Relaxed structures: LuBi2O4At

In LuBi2O4At, one Bi atom in 8 was replaced by Mg, Sn or Pb. All runs used one cell of 32 atoms, in which the atoms and the lattice relaxed.

LuBi2O4At (P4/mmm), relaxed in r2SCAN:
{"group": "P4/mmm", "cell": {"a": 3.892, "c": 9.834}, "sites": [["At", "1b", 0, 0, 0.5], ["Bi", "2h", 0.5, 0.5, 0.248], ["Lu", "1a", 0, 0, 0], ["O", "4i", 0, 0.5, 0.1358]]}

LuBi2O4At (P4/mmm), relaxed in PBEsol:
{"group": "P4/mmm", "cell": {"a": 3.876, "c": 9.658}, "sites": [["At", "1b", 0, 0, 0.5], ["Bi", "2h", 0.5, 0.5, 0.2527], ["Lu", "1a", 0, 0, 0], ["O", "4i", 0, 0.5, 0.1375]]}

Mg substituting for Bi in LuBi2O4At (P4/mmm), 1 in 8, spin-polarized, relaxed in r2SCAN:
{"group": "I4mm", "cell": {"a": 7.716, "c": 20.351}, "sites": [["At", "8c", 0.2476, 0.2476, 0.5009], ["Bi", "2a", 0, 0, 0.1296], ["Bi", "2a", 0, 0, 0.6321], ["Bi", "2a", 0, 0, 0.8718], ["Bi", "4b", 0, 0.5, 0.131], ["Bi", "4b", 0, 0.5, 0.3692], ["Lu", "8c", 0.2485, 0.2485, 0.2528], ["Mg", "2a", 0, 0, 0.3423], ["O", "8d", 0, 0.2466, 0.8174], ["O", "8d", 0, 0.2488, 0.1839], ["O", "8d", 0, 0.251, 0.6853], ["O", "8d", 0, 0.2527, 0.3157]]}

Mg substituting for Bi in LuBi2O4At (P4/mmm), 1 in 8, spin-polarized, relaxed in PBEsol:
{"group": "I4mm", "cell": {"a": 7.69, "c": 19.945}, "sites": [["At", "8c", 0.2472, 0.2472, 0.5008], ["Bi", "2a", 0, 0, 0.1271], ["Bi", "2a", 0, 0, 0.6296], ["Bi", "2a", 0, 0, 0.8745], ["Bi", "4b", 0, 0.5, 0.1286], ["Bi", "4b", 0, 0.5, 0.3716], ["Lu", "8c", 0.2484, 0.2484, 0.2528], ["Mg", "2a", 0, 0, 0.3446], ["O", "8d", 0, 0.2465, 0.8183], ["O", "8d", 0, 0.2486, 0.183], ["O", "8d", 0, 0.2508, 0.6844], ["O", "8d", 0, 0.2525, 0.3167]]}

Sn substituting for Bi in LuBi2O4At (P4/mmm), 1 in 8, relaxed in r2SCAN:
{"group": "I4mm", "cell": {"a": 7.763, "c": 19.649}, "sites": [["At", "8c", 0.2498, 0.2498, 0.9991], ["Bi", "2a", 0, 0, 0.1262], ["Bi", "2a", 0, 0, 0.626], ["Bi", "2a", 0, 0, 0.8742], ["Bi", "4b", 0, 0.5, 0.1262], ["Bi", "4b", 0, 0.5, 0.3743], ["Lu", "8c", 0.2496, 0.2496, 0.2506], ["O", "8d", 0, 0.2477, 0.3187], ["O", "8d", 0, 0.2496, 0.6822], ["O", "8d", 0, 0.2503, 0.1825], ["O", "8d", 0, 0.2503, 0.818], ["Sn", "2a", 0, 0, 0.3681]]}

Sn substituting for Bi in LuBi2O4At (P4/mmm), 1 in 8, relaxed in PBEsol:
{"group": "I4mm", "cell": {"a": 7.738, "c": 19.205}, "sites": [["At", "8c", 0.2495, 0.2495, 0.4988], ["Bi", "2a", 0, 0, 0.1234], ["Bi", "2a", 0, 0, 0.6229], ["Bi", "2a", 0, 0, 0.8771], ["Bi", "4b", 0, 0.5, 0.1232], ["Bi", "4b", 0, 0.5, 0.3773], ["Lu", "8c", 0.2498, 0.2498, 0.2506], ["O", "8d", 0, 0.2474, 0.3201], ["O", "8d", 0, 0.2498, 0.681], ["O", "8d", 0, 0.2505, 0.8191], ["O", "8d", 0, 0.2506, 0.1817], ["Sn", "2a", 0, 0, 0.3709]]}

Pb substituting for Bi in LuBi2O4At (P4/mmm), 1 in 8, spin-polarized, relaxed in r2SCAN:
{"group": "I4mm", "cell": {"a": 7.75, "c": 20.594}, "sites": [["At", "8c", 0.2497, 0.2497, 0.0035], ["Bi", "2a", 0, 0, 0.1293], ["Bi", "2a", 0, 0, 0.6324], ["Bi", "2a", 0, 0, 0.8693], ["Bi", "4b", 0, 0.5, 0.1312], ["Bi", "4b", 0, 0.5, 0.3665], ["Lu", "8c", 0.2482, 0.2482, 0.2508], ["O", "8d", 0, 0.2453, 0.8161], ["O", "8d", 0, 0.2484, 0.1828], ["O", "8d", 0, 0.251, 0.6848], ["O", "8d", 0, 0.2602, 0.312], ["Pb", "2a", 0, 0, 0.3735]]}

Pb substituting for Bi in LuBi2O4At (P4/mmm), 1 in 8, spin-polarized, relaxed in PBEsol:
{"group": "I4mm", "cell": {"a": 7.717, "c": 20.159}, "sites": [["At", "8c", 0.2499, 0.2499, 0.003], ["Bi", "2a", 0, 0, 0.1268], ["Bi", "2a", 0, 0, 0.6299], ["Bi", "2a", 0, 0, 0.872], ["Bi", "4b", 0, 0.5, 0.1288], ["Bi", "4b", 0, 0.5, 0.3691], ["Lu", "8c", 0.2481, 0.2481, 0.2509], ["O", "8d", 0, 0.2456, 0.817], ["O", "8d", 0, 0.2485, 0.182], ["O", "8d", 0, 0.2507, 0.6839], ["O", "8d", 0, 0.2595, 0.3131], ["Pb", "2a", 0, 0, 0.3758]]}
